Relaxed structures from a DFT study of O on As's site at the Ga core of the 30° Shockley partial in GaAs (F-43m)

They can include metastable forms and reference structures, such as a clean host or a free molecule. Learned potentials proposed many of the starting structures, and made any amorphous part.

The defect in the perfect supercell (As287Ga288O, charge -1), relaxed in r2SCAN:
576
Lattice="20.8284 -19.6372 0 20.8284 19.6372 0 0 0 16.0337" pbc="T T T"
Ga 25.448 -13.098 0.002
As 25.439 -10.646 0.005
Ga 20.821 -9.818 0.001
Ga 27.751 -9.831 0.01
As 20.819 -7.362 0.004
As 27.722 -7.386 0.018
Ga 30.025 -6.574 0.022
Ga 16.195 -6.543 0
Ga 23.134 -6.545 0.006
As 16.199 -4.087 0.001
As 23.143 -4.091 0.007
As 29.999 -4.132 0.004
Ga 18.514 -3.268 0.004
Ga 25.465 -3.28 0.003
As 11.573 -0.815 -0.001
As 18.516 -0.812 0.004
As 25.466 -0.825 0.005
Ga 13.887 0.007 0.002
Ga 20.834 0.002 0.005
As 27.78 2.436 0
As 6.943 2.455 -0.002
As 13.886 2.462 0.003
As 20.831 2.458 0.003
Ga 9.257 3.277 0.002
Ga 16.199 3.288 0.004
Ga 23.149 3.27 0.002
As 9.254 5.73 0.004
As 16.194 5.745 0.003
As 23.144 5.726 -0.001
Ga 11.568 6.555 0.007
Ga 18.511 6.558 0
As 11.556 9.007 0.009
As 13.836 12.336 -0.002
Ga 35.852 -3.289 1.907
Ga 31.288 -0.105 1.949
As 19.612 15.558 1.936
Ga 19.666 -16.369 1.994
As 19.665 -13.913 1.999
As 26.609 -13.913 2.006
Ga 15.038 -13.099 1.996
Ga 21.979 -13.094 2.002
As 15.037 -10.642 1.999
As 21.975 -10.639 2.006
As 28.917 -10.641 2.013
Ga 17.35 -9.819 2.002
Ga 24.289 -9.821 2.01
Ga 31.23 -9.817 2.018
As 10.411 -7.368 1.999
As 17.351 -7.363 2.005
As 24.281 -7.368 2.016
As 31.225 -7.369 2.018
Ga 26.594 -6.553 2.024
Ga 33.548 -6.563 2.045
Ga 12.724 -6.546 2.001
Ga 19.665 -6.542 2.009
As 5.786 -4.097 1.994
As 12.729 -4.09 2.002
As 19.671 -4.086 2.01
As 26.602 -4.1 2.02
As 33.539 -4.123 1.961
Ga 8.099 -3.274 1.998
Ga 15.043 -3.268 2.005
Ga 21.989 -3.272 2.012
Ga 28.918 -3.289 2.026
As 1.156 -0.82 1.992
As 8.101 -0.819 2
As 15.045 -0.812 2.006
As 21.991 -0.817 2.011
As 28.942 -0.839 2.001
As 35.866 -0.831 1.978
Ga 3.47 -0.005 1.996
Ga 10.415 0.003 2.003
Ga 17.359 0.009 2.009
Ga 24.312 -0.007 2.01
Ga 38.176 -0.006 1.983
As 24.306 2.45 2.007
As 31.263 2.379 1.978
As 38.181 2.45 1.991
As 3.47 2.451 1.999
As 10.415 2.458 2.006
As 17.357 2.465 2.008
Ga 5.783 3.271 2.003
Ga 12.729 3.281 2.008
Ga 19.674 3.279 2.007
Ga 26.625 3.258 2.003
Ga 33.558 3.25 1.985
As 12.725 5.735 2.01
As 19.669 5.734 2.004
As 26.617 5.715 2.002
As 33.554 5.711 1.994
Ga 8.095 6.545 2.01
Ga 21.986 6.546 2.003
Ga 28.935 6.527 2.001
Ga 15.033 6.574 2.002
As 15.021 9.034 1.997
As 21.982 9.002 1.998
As 28.929 8.986 1.999
Ga 17.337 9.849 1.986
Ga 24.298 9.814 1.998
Ga 31.24 9.812 1.999
As 17.322 12.306 1.964
As 24.295 12.27 1.993
Ga 19.643 13.105 1.98
Ga 26.611 13.084 1.996
Ga 21.944 16.362 1.969
As 37.003 -4.086 3.94
As 20.825 -17.185 3.999
Ga 23.139 -16.366 4.003
As 16.196 -13.914 4.001
As 23.138 -13.911 4.006
Ga 18.509 -13.094 4.003
Ga 25.452 -13.092 4.01
As 11.568 -10.647 4.002
As 18.507 -10.637 4.006
As 25.45 -10.638 4.014
Ga 13.881 -9.822 4.003
Ga 20.821 -9.818 4.011
Ga 27.765 -9.819 4.019
As 13.881 -7.365 4.005
As 20.819 -7.362 4.014
As 27.762 -7.367 4.023
Ga 30.08 -6.554 4.027
Ga 9.253 -6.549 4.002
Ga 16.194 -6.543 4.008
Ga 23.134 -6.545 4.021
As 9.258 -4.093 4.001
As 16.2 -4.087 4.011
As 23.143 -4.091 4.021
As 30.082 -4.102 4.029
Ga 4.615 -3.277 3.989
Ga 11.571 -3.271 4.005
Ga 18.516 -3.266 4.015
Ga 25.462 -3.279 4.029
Ga 32.4 -3.295 4.004
As 4.629 -0.822 4
As 11.573 -0.815 4.007
As 18.517 -0.809 4.015
As 25.471 -0.824 4.015
As 32.411 -0.843 4.005
As 39.338 -0.82 3.988
Ga 6.942 -0.002 4.004
Ga 13.887 0.008 4.01
Ga 20.836 0.003 4.016
Ga 27.795 -0.018 4.014
Ga 34.721 -0.015 3.991
As 27.782 2.437 4.008
As 34.715 2.443 3.994
As 6.942 2.453 4.007
As 13.886 2.463 4.012
As 20.831 2.459 4.013
Ga 30.109 3.221 3.991
Ga 9.256 3.275 4.01
Ga 16.198 3.29 4.01
Ga 23.15 3.269 4.013
Ga 37.026 3.266 3.997
As 9.254 5.728 4.014
As 16.191 5.747 4.009
As 23.143 5.725 4.008
As 30.095 5.689 3.997
Ga 25.461 6.535 4.007
Ga 32.401 6.531 3.999
Ga 11.567 6.551 4.016
Ga 18.508 6.562 4.003
As 11.564 9.002 4.02
As 18.499 9.018 3.993
As 25.455 8.992 4.003
Ga 13.878 9.822 4.023
Ga 20.817 9.827 3.996
Ga 27.772 9.804 4.004
As 13.879 12.27 4.042
As 20.812 12.281 3.985
As 27.769 12.262 4.001
Ga 16.189 13.1 3.992
Ga 23.129 13.091 3.992
As 23.124 15.546 3.974
Ga 18.493 16.361 3.968
Ga 20.822 19.634 3.994
Ga 19.669 -16.366 6.004
As 19.669 -13.91 6.007
As 26.612 -13.909 6.014
Ga 15.04 -13.095 6.005
Ga 21.982 -13.09 6.011
As 15.038 -10.639 6.008
As 21.981 -10.635 6.014
As 28.924 -10.634 6.023
Ga 17.351 -9.817 6.01
Ga 24.296 -9.816 6.019
Ga 31.24 -9.813 6.027
As 10.41 -7.369 6.005
As 17.351 -7.361 6.013
As 24.297 -7.362 6.022
As 31.238 -7.362 6.034
Ga 12.723 -6.546 6.008
Ga 19.665 -6.541 6.017
Ga 26.617 -6.547 6.032
Ga 33.552 -6.54 6.044
As 5.783 -4.096 5.993
As 12.727 -4.089 6.01
As 19.675 -4.085 6.02
As 26.629 -4.094 6.033
As 33.549 -4.09 6.047
Ga 8.097 -3.275 6.002
Ga 15.041 -3.267 6.013
Ga 21.995 -3.271 6.028
Ga 35.863 -3.277 5.963
As 1.157 -0.818 5.998
As 8.102 -0.819 6.007
As 15.044 -0.811 6.015
As 21.997 -0.815 6.02
As 28.943 -0.832 6.027
As 35.873 -0.822 5.999
Ga 3.471 -0.001 6.003
Ga 10.415 0.003 6.011
Ga 17.357 0.015 6.018
Ga 24.32 -0.007 6.024
Ga 31.261 -0.03 6.025
Ga 38.185 -0.005 5.996
As 24.31 2.449 6.017
As 31.255 2.428 6.015
As 3.472 2.454 6.007
As 10.415 2.457 6.014
As 17.352 2.473 6.02
As 38.185 2.452 6.002
Ga 5.785 3.274 6.011
Ga 12.728 3.281 6.017
Ga 19.671 3.284 6.015
Ga 26.631 3.255 6.019
Ga 33.564 3.258 6.004
As 12.726 5.735 6.021
As 19.664 5.74 6.011
As 26.62 5.712 6.012
As 33.557 5.717 6.005
Ga 21.982 6.55 6.01
Ga 28.941 6.511 6.009
Ga 8.098 6.551 6.018
Ga 15.039 6.558 6.022
As 15.036 9.009 6.029
As 21.976 9.005 6.004
As 28.931 8.975 6.006
Ga 17.35 9.828 6.006
Ga 24.294 9.815 6.004
Ga 31.239 9.812 6.004
As 17.349 12.28 5.998
As 24.29 12.271 5.998
Ga 19.663 13.095 5.997
Ga 26.608 13.085 6.002
As 19.668 15.549 5.972
Ga 21.982 16.363 5.986
Ga 28.954 -3.287 6.054
As 20.831 -17.18 8.007
Ga 23.144 -16.362 8.011
As 16.199 -13.909 8.009
As 23.143 -13.907 8.015
Ga 18.511 -13.089 8.012
Ga 25.456 -13.087 8.018
As 11.567 -10.641 8.009
As 18.51 -10.634 8.014
As 25.455 -10.633 8.022
Ga 13.88 -9.819 8.011
Ga 20.824 -9.814 8.018
Ga 27.77 -9.81 8.028
As 13.88 -7.363 8.013
As 20.824 -7.359 8.019
As 27.775 -7.359 8.036
Ga 9.252 -6.549 8.009
Ga 16.194 -6.542 8.016
Ga 23.14 -6.542 8.025
Ga 30.098 -6.542 8.05
As 9.254 -4.093 8.008
As 16.198 -4.086 8.017
As 23.161 -4.087 8.031
As 37.045 -4.087 7.95
Ga 4.634 -3.276 7.999
Ga 11.568 -3.271 8.013
Ga 18.512 -3.265 8.02
As 4.634 -0.819 8.005
As 11.572 -0.815 8.016
As 18.516 -0.809 8.02
As 25.478 -0.825 8.032
As 32.422 -0.838 8.038
As 39.347 -0.814 8.001
Ga 0.002 0.001 8.003
Ga 6.945 0.002 8.011
Ga 13.886 0.008 8.019
Ga 20.835 0.005 8.022
Ga 27.805 -0.026 8.048
Ga 34.732 -0.012 8.023
As 27.786 2.433 8.027
As 34.719 2.447 8.009
As 6.945 2.457 8.014
As 13.885 2.464 8.022
As 20.83 2.462 8.019
Ga 30.109 3.227 8.038
Ga 9.258 3.28 8.018
Ga 16.196 3.295 8.028
Ga 23.15 3.271 8.019
Ga 37.029 3.272 8.008
As 9.257 5.733 8.022
As 23.143 5.728 8.014
As 30.095 5.694 8.021
As 16.189 5.755 8.037
Ga 25.461 6.538 8.014
Ga 32.399 6.54 8.008
Ga 11.569 6.561 8.025
Ga 18.508 6.559 8.02
As 11.566 9.013 8.034
As 18.502 9.013 8.018
As 25.454 8.995 8.009
Ga 13.879 9.84 8.035
Ga 20.82 9.824 8.011
Ga 27.772 9.805 8.008
As 20.817 12.278 8.007
As 27.768 12.263 8.006
Ga 16.193 13.1 8.005
Ga 23.135 13.09 8.005
As 23.151 15.545 7.988
Ga 18.523 16.369 7.98
As 30.101 -4.092 8.072
Ga 25.491 -3.28 8.051
Ga 32.425 -3.289 8.125
As 13.878 12.288 8.051
Ga 19.674 -16.361 10.012
As 19.671 -13.906 10.015
As 26.616 -13.904 10.022
Ga 15.04 -13.09 10.012
Ga 21.984 -13.087 10.018
As 15.038 -10.635 10.015
As 21.982 -10.633 10.021
As 28.929 -10.628 10.031
Ga 17.352 -9.814 10.017
Ga 24.297 -9.813 10.025
Ga 31.238 -9.786 10.036
As 10.41 -7.367 10.014
As 17.351 -7.359 10.019
As 24.294 -7.361 10.027
Ga 12.723 -6.545 10.017
Ga 19.666 -6.54 10.022
Ga 26.609 -6.54 10.038
As 5.785 -4.095 10.009
As 12.726 -4.089 10.018
As 19.67 -4.085 10.023
Ga 8.099 -3.273 10.014
Ga 15.04 -3.268 10.021
Ga 21.988 -3.271 10.026
Ga 35.894 -3.301 9.957
As 1.169 -0.815 10.004
As 8.102 -0.817 10.016
As 15.044 -0.812 10.023
As 21.992 -0.815 10.026
As 35.878 -0.827 10.025
Ga 3.479 0.003 10.01
Ga 10.415 0.006 10.02
Ga 17.358 0.009 10.025
Ga 24.314 -0.006 10.032
Ga 38.181 -0.001 10.006
As 31.268 2.386 10.046
As 3.477 2.458 10.015
As 10.416 2.461 10.023
As 17.357 2.466 10.027
As 24.306 2.451 10.024
As 38.191 2.457 10.009
Ga 5.789 3.279 10.019
Ga 12.729 3.286 10.026
Ga 19.674 3.281 10.024
Ga 26.626 3.26 10.027
Ga 33.556 3.274 10.008
As 12.726 5.742 10.03
As 19.669 5.736 10.022
As 26.617 5.718 10.019
As 33.554 5.729 10.01
Ga 21.986 6.548 10.019
Ga 28.935 6.528 10.018
Ga 8.101 6.557 10.026
Ga 15.029 6.594 10.046
As 21.981 9.003 10.015
As 28.928 8.987 10.015
Ga 17.342 9.841 10.023
Ga 24.298 9.816 10.014
Ga 31.24 9.814 10.014
As 17.334 12.292 10.024
As 24.296 12.271 10.01
Ga 19.656 13.1 10.012
Ga 26.612 13.085 10.011
As 19.698 15.553 9.977
Ga 22.004 16.366 9.992
As 31.242 -7.34 10.062
Ga 33.562 -6.502 10.061
As 26.663 -4.09 10.053
As 28.96 -0.859 10.052
Ga 31.298 -0.102 10.095
As 15.014 9.061 10.068
As 33.584 -4.071 10.185
Ga 29.024 -3.324 10.158
As 37.112 -4.06 11.941
As 20.837 -17.173 12.015
Ga 23.148 -16.358 12.018
As 16.204 -13.896 12.016
As 23.144 -13.904 12.023
Ga 18.515 -13.082 12.018
Ga 25.456 -13.085 12.026
As 11.568 -10.641 12.019
As 18.511 -10.629 12.021
As 25.454 -10.632 12.029
Ga 13.881 -9.819 12.02
Ga 20.825 -9.812 12.024
Ga 27.768 -9.805 12.032
As 13.881 -7.363 12.021
As 20.821 -7.359 12.027
As 27.767 -7.357 12.034
Ga 9.254 -6.548 12.019
Ga 16.195 -6.543 12.024
Ga 23.136 -6.543 12.029
Ga 30.054 -6.445 12.041
As 9.256 -4.092 12.019
As 16.198 -4.087 12.025
As 23.141 -4.089 12.03
Ga 4.628 -3.275 12.015
Ga 11.57 -3.27 12.023
Ga 18.514 -3.267 12.028
Ga 25.462 -3.284 12.032
As 4.633 -0.818 12.016
As 11.572 -0.815 12.024
As 18.516 -0.811 12.029
As 25.471 -0.826 12.033
As 39.367 -0.802 12.002
Ga 0.014 0.01 12.007
Ga 6.945 0.003 12.02
Ga 13.887 0.008 12.027
Ga 20.833 0.003 12.03
Ga 27.799 -0.02 12.041
Ga 34.711 0.052 12.025
As 27.781 2.439 12.029
As 6.946 2.458 12.023
As 13.886 2.463 12.029
As 20.831 2.459 12.028
As 34.726 2.493 12.005
Ga 30.102 3.243 12.028
Ga 9.26 3.283 12.027
Ga 16.198 3.289 12.03
Ga 23.149 3.271 12.028
Ga 37.039 3.289 12.01
As 9.259 5.738 12.03
As 16.195 5.746 12.034
As 23.144 5.727 12.024
As 30.091 5.705 12.022
Ga 25.461 6.539 12.023
Ga 32.399 6.539 12.019
Ga 11.573 6.569 12.033
Ga 18.512 6.56 12.027
As 11.566 9.025 12.04
As 18.505 9.014 12.024
As 25.456 8.995 12.019
Ga 20.822 9.824 12.019
Ga 27.772 9.809 12.019
As 20.821 12.278 12.014
As 27.769 12.266 12.017
Ga 16.172 13.138 12.029
Ga 23.137 13.092 12.014
As 23.142 15.548 12.01
Ga 18.569 16.381 11.984
As 30.354 -4.035 12.093
As 32.485 -0.958 12.106
Ga 13.852 9.931 12.084
As 13.815 12.419 12.146
Ga 33.318 -3.351 12.68
Ga 35.676 -3.159 13.709
Ga 19.684 -16.345 14.02
As 19.676 -13.895 14.023
As 26.609 -13.912 14.03
Ga 15.04 -13.093 14.022
Ga 21.987 -13.083 14.027
As 15.038 -10.637 14.025
As 21.98 -10.631 14.03
As 28.91 -10.642 14.038
Ga 17.352 -9.816 14.027
Ga 24.294 -9.815 14.032
Ga 31.221 -9.82 14.041
As 10.411 -7.367 14.024
As 17.351 -7.361 14.029
As 24.287 -7.364 14.035
As 31.147 -7.381 14.041
Ga 12.725 -6.545 14.026
Ga 19.665 -6.542 14.032
Ga 26.6 -6.545 14.031
As 5.785 -4.094 14.02
As 12.727 -4.089 14.027
As 19.67 -4.087 14.033
As 26.616 -4.095 14.033
Ga 8.099 -3.273 14.024
Ga 15.042 -3.268 14.03
Ga 21.988 -3.272 14.035
Ga 28.956 -3.33 13.953
As 28.952 -0.856 14.034
As 1.161 -0.816 14.016
As 8.102 -0.818 14.025
As 15.044 -0.813 14.031
As 21.99 -0.817 14.034
As 35.936 -0.739 13.989
Ga 3.473 -0.001 14.021
Ga 10.415 0.005 14.028
Ga 17.358 0.009 14.033
Ga 24.311 -0.007 14.032
Ga 31.281 -0.046 14.018
Ga 38.232 0.038 14.009
As 24.306 2.45 14.032
As 31.255 2.419 14.031
As 3.472 2.454 14.024
As 10.415 2.46 14.031
As 17.356 2.465 14.034
As 38.205 2.485 14.013
Ga 5.785 3.273 14.027
Ga 12.729 3.283 14.033
Ga 19.673 3.28 14.032
Ga 26.625 3.26 14.031
Ga 33.558 3.266 14.019
As 12.726 5.738 14.036
As 19.669 5.735 14.03
As 26.617 5.718 14.028
As 33.556 5.723 14.024
Ga 8.092 6.546 14.034
Ga 21.986 6.548 14.028
Ga 28.934 6.528 14.026
Ga 15.035 6.571 14.035
As 15.031 9.03 14.04
As 21.982 9.003 14.024
As 28.929 8.987 14.024
Ga 17.348 9.842 14.028
Ga 24.298 9.816 14.023
Ga 31.24 9.813 14.024
As 17.34 12.294 14.02
As 24.296 12.271 14.019
Ga 19.658 13.1 14.015
Ga 26.611 13.086 14.021
As 19.671 15.553 14.007
Ga 21.984 16.366 14.018
Ga 33.35 -6.361 14.161
O 32.914 -4.49 14.327
As 36.872 -4.028 15.83
Ga 32.349 -3.532 15.903
As 20.827 -17.185 16.024
Ga 23.139 -16.368 16.029
As 16.194 -13.918 16.026
As 23.136 -13.914 16.032
Ga 18.507 -13.094 16.028
As 11.568 -10.642 16.028
As 18.507 -10.637 16.032
Ga 13.881 -9.82 16.029
As 13.881 -7.364 16.031
Ga 9.254 -6.549 16.028
As 9.257 -4.093 16.028
Ga 4.627 -3.276 16.025
Ga 11.571 -3.271 16.031
As 32.444 -0.995 15.962
As 4.63 -0.82 16.026
As 39.344 -0.815 16.014
Ga 6.943 0 16.029
Ga 27.791 -0.025 16.022
Ga 34.719 -0.04 15.991
As 34.709 2.426 16.016
Ga 30.1 3.244 16.029
Ga 37.021 3.26 16.019
As 30.09 5.705 16.031
Ga 25.461 6.538 16.031
Ga 32.399 6.538 16.028
As 18.507 9.013 16.028
As 25.456 8.994 16.028
Ga 20.823 9.825 16.027
Ga 27.772 9.808 16.028
Ga 13.855 9.867 16.023
As 20.818 12.279 16.02
As 27.77 12.265 16.026
Ga 23.135 13.09 16.022
Ga 16.152 13.161 15.992
As 23.14 15.545 16.02
Ga 18.406 16.368 15.952
Ga 20.828 19.632 16.022
